Relaxed structures: HfNb2AlC2

The amount of Cr in HfNb2AlC2 was varied, by putting it in place of one Nb atom in cells of 36 and 12 atoms. In each cell the atoms and the lattice relaxed.

HfNb2AlC2 (P63/mmc), relaxed in r2SCAN+rVV10:
{"group": "P6_3/mmc", "cell": {"a": 3.158, "c": 19.188}, "sites": [["Al", "2b", 0, 0, 0.25], ["C", "4f", "1/3", "2/3", 0.5727], ["Hf", "2a", 0, 0, 0], ["Nb", "4f", "1/3", "2/3", 0.1351]]}

HfNb2AlC2 (P63/mmc), relaxed in HSE06:
{"group": "P6_3/mmc", "cell": {"a": 3.151, "c": 19.175}, "sites": [["Al", "2b", 0, 0, 0.25], ["C", "4f", "1/3", "2/3", 0.5732], ["Hf", "2a", 0, 0, 0], ["Nb", "4f", "1/3", "2/3", 0.135]]}

Cr substituting for Nb in HfNb2AlC2 (P63/mmc), 8.33% Cr, spin-polarized, relaxed in r2SCAN:
{"group": "P31m", "cell": {"a": 5.476, "c": 19.11}, "sites": [["Al", "3c", 0, 0.6666, 0.7507], ["Al", "3c", 0, 0.6867, 0.2474], ["C", "1a", 0, 0, 0.5724], ["C", "1a", 0, 0, 0.9294], ["C", "2b", "1/3", "2/3", 0.5723], ["C", "2b", "1/3", "2/3", 0.9289], ["C", "3c", 0, 0.3334, 0.0753], ["C", "3c", 0, 0.3353, 0.4258], ["Cr", "1a", 0, 0, 0.1313], ["Hf", "3c", 0, 0.6665, 0.4992], ["Hf", "3c", 0, 0.6671, 0.0016], ["Nb", "1a", 0, 0, 0.3647], ["Nb", "2b", "1/3", "2/3", 0.1351], ["Nb", "2b", "1/3", "2/3", 0.3624], ["Nb", "3c", 0, 0.3332, 0.8663], ["Nb", "3c", 0, 0.3334, 0.6352]]}

Cr substituting for Nb in HfNb2AlC2 (P63/mmc), 8.33% Cr, spin-polarized, relaxed in PBEsol:
{"group": "P31m", "cell": {"a": 5.431, "c": 18.993}, "sites": [["Al", "3c", 0, 0.6665, 0.7507], ["Al", "3c", 0, 0.6891, 0.247], ["C", "1a", 0, 0, 0.5722], ["C", "1a", 0, 0, 0.9297], ["C", "2b", "1/3", "2/3", 0.5721], ["C", "2b", "1/3", "2/3", 0.929], ["C", "3c", 0, 0.3282, 0.0764], ["C", "3c", 0, 0.3353, 0.4252], ["Cr", "1a", 0, 0, 0.1295], ["Hf", "3c", 0, 0.6663, 0.0023], ["Hf", "3c", 0, 0.6665, 0.4988], ["Nb", "1a", 0, 0, 0.3647], ["Nb", "2b", "1/3", "2/3", 0.1362], ["Nb", "2b", "1/3", "2/3", 0.3618], ["Nb", "3c", 0, 0.3329, 0.8668], ["Nb", "3c", 0, 0.3334, 0.6347]]}

Cr substituting for Nb in HfNb2AlC2 (P63/mmc), 8.33% Cr, spin-polarized, relaxed in r2SCAN+rVV10:
{"group": "P31m", "cell": {"a": 5.464, "c": 19.078}, "sites": [["Al", "3c", 0, 0.6666, 0.7507], ["Al", "3c", 0, 0.6869, 0.2474], ["C", "1a", 0, 0, 0.5723], ["C", "1a", 0, 0, 0.9295], ["C", "2b", "1/3", "2/3", 0.5722], ["C", "2b", "1/3", "2/3", 0.9289], ["C", "3c", 0, 0.333, 0.0754], ["C", "3c", 0, 0.3352, 0.4258], ["Cr", "1a", 0, 0, 0.1314], ["Hf", "3c", 0, 0.6665, 0.4992], ["Hf", "3c", 0, 0.667, 0.0017], ["Nb", "1a", 0, 0, 0.3646], ["Nb", "2b", "1/3", "2/3", 0.1353], ["Nb", "2b", "1/3", "2/3", 0.3622], ["Nb", "3c", 0, 0.3332, 0.8662], ["Nb", "3c", 0, 0.3334, 0.6353]]}

Cr substituting for Nb in HfNb2AlC2 (P63/mmc), 8.33% Cr, spin-polarized, relaxed in HSE06:
{"group": "P31m", "cell": {"a": 5.462, "c": 19.067}, "sites": [["Al", "3c", 0, 0.6666, 0.7506], ["Al", "3c", 0, 0.6819, 0.248], ["C", "1a", 0, 0, 0.5732], ["C", "1a", 0, 0, 0.9286], ["C", "2b", "1/3", "2/3", 0.5731], ["C", "2b", "1/3", "2/3", 0.928], ["C", "3c", 0, 0.3351, 0.4257], ["C", "3c", 0, 0.3364, 0.075], ["Cr", "1a", 0, 0, 0.1319], ["Hf", "3c", 0, 0.6666, 0.4996], ["Hf", "3c", 0, 0.6673, 0.0009], ["Nb", "1a", 0, 0, 0.3646], ["Nb", "2b", "1/3", "2/3", 0.1341], ["Nb", "2b", "1/3", "2/3", 0.3633], ["Nb", "3c", 0, 0.3333, 0.8662], ["Nb", "3c", 0, 0.3334, 0.6355]]}

Cr substituting for Nb in HfNb2AlC2 (P63/mmc), 25% Cr, spin-polarized, relaxed in r2SCAN:
12
Lattice="3.1522 0 0 -1.5761 2.7299 0 0 0 18.9657" pbc="T T T"
Hf 0 0 0.088
C 1.576 0.91 1.547
Cr 0 1.82 2.449
Al 0 0 4.612
Nb 0 1.82 6.843
C 1.576 0.91 8.032
Hf 0 0 9.447
C 0 1.82 10.839
Nb 1.576 0.91 12.045
Al 0 0 14.256
Nb 1.576 0.91 16.473
C 0 1.82 17.681

Cr substituting for Nb in HfNb2AlC2 (P63/mmc), 25% Cr, spin-polarized, relaxed in PBEsol:
12
Lattice="3.1162 0 0 -1.5581 2.6987 0 0 0 18.7634" pbc="T T T"
Hf 0 0 0.142
C 1.558 0.9 1.591
Cr 0 1.799 2.482
Al 0 0 4.488
Nb 0 1.799 6.711
C 1.558 0.9 7.906
Hf 0 0 9.309
C 0 1.799 10.704
Nb 1.558 0.9 11.901
Al 0 0 14.113
Nb 1.558 0.9 16.329
C 0 1.799 17.524

Cr substituting for Nb in HfNb2AlC2 (P63/mmc), 25% Cr, spin-polarized, relaxed in r2SCAN+rVV10:
12
Lattice="3.1454 0 0 -1.5727 2.724 0 0 0 18.9276" pbc="T T T"
Hf 0 0 0.091
C 1.573 0.908 1.548
Cr 0 1.816 2.448
Al 0 0 4.598
Nb 0 1.816 6.824
C 1.573 0.908 8.014
Hf 0 0 9.425
C 0 1.816 10.815
Nb 1.573 0.908 12.022
Al 0 0 14.228
Nb 1.573 0.908 16.44
C 0 1.816 17.648

Cr substituting for Nb in HfNb2AlC2 (P63/mmc), 25% Cr, spin-polarized, relaxed in HSE06:
12
Lattice="3.1453 0 0 -1.5727 2.7239 0 0 0 18.9866" pbc="T T T"
Hf 0 0 0.066
C 1.573 0.908 1.499
Cr 0 1.816 2.444
Al 0 0 4.654
Nb 0 1.816 6.889
C 1.573 0.908 8.053
Hf 0 0 9.479
C 0 1.816 10.875
Nb 1.573 0.908 12.061
Al 0 0 14.269
Nb 1.573 0.908 16.47
C 0 1.816 17.667
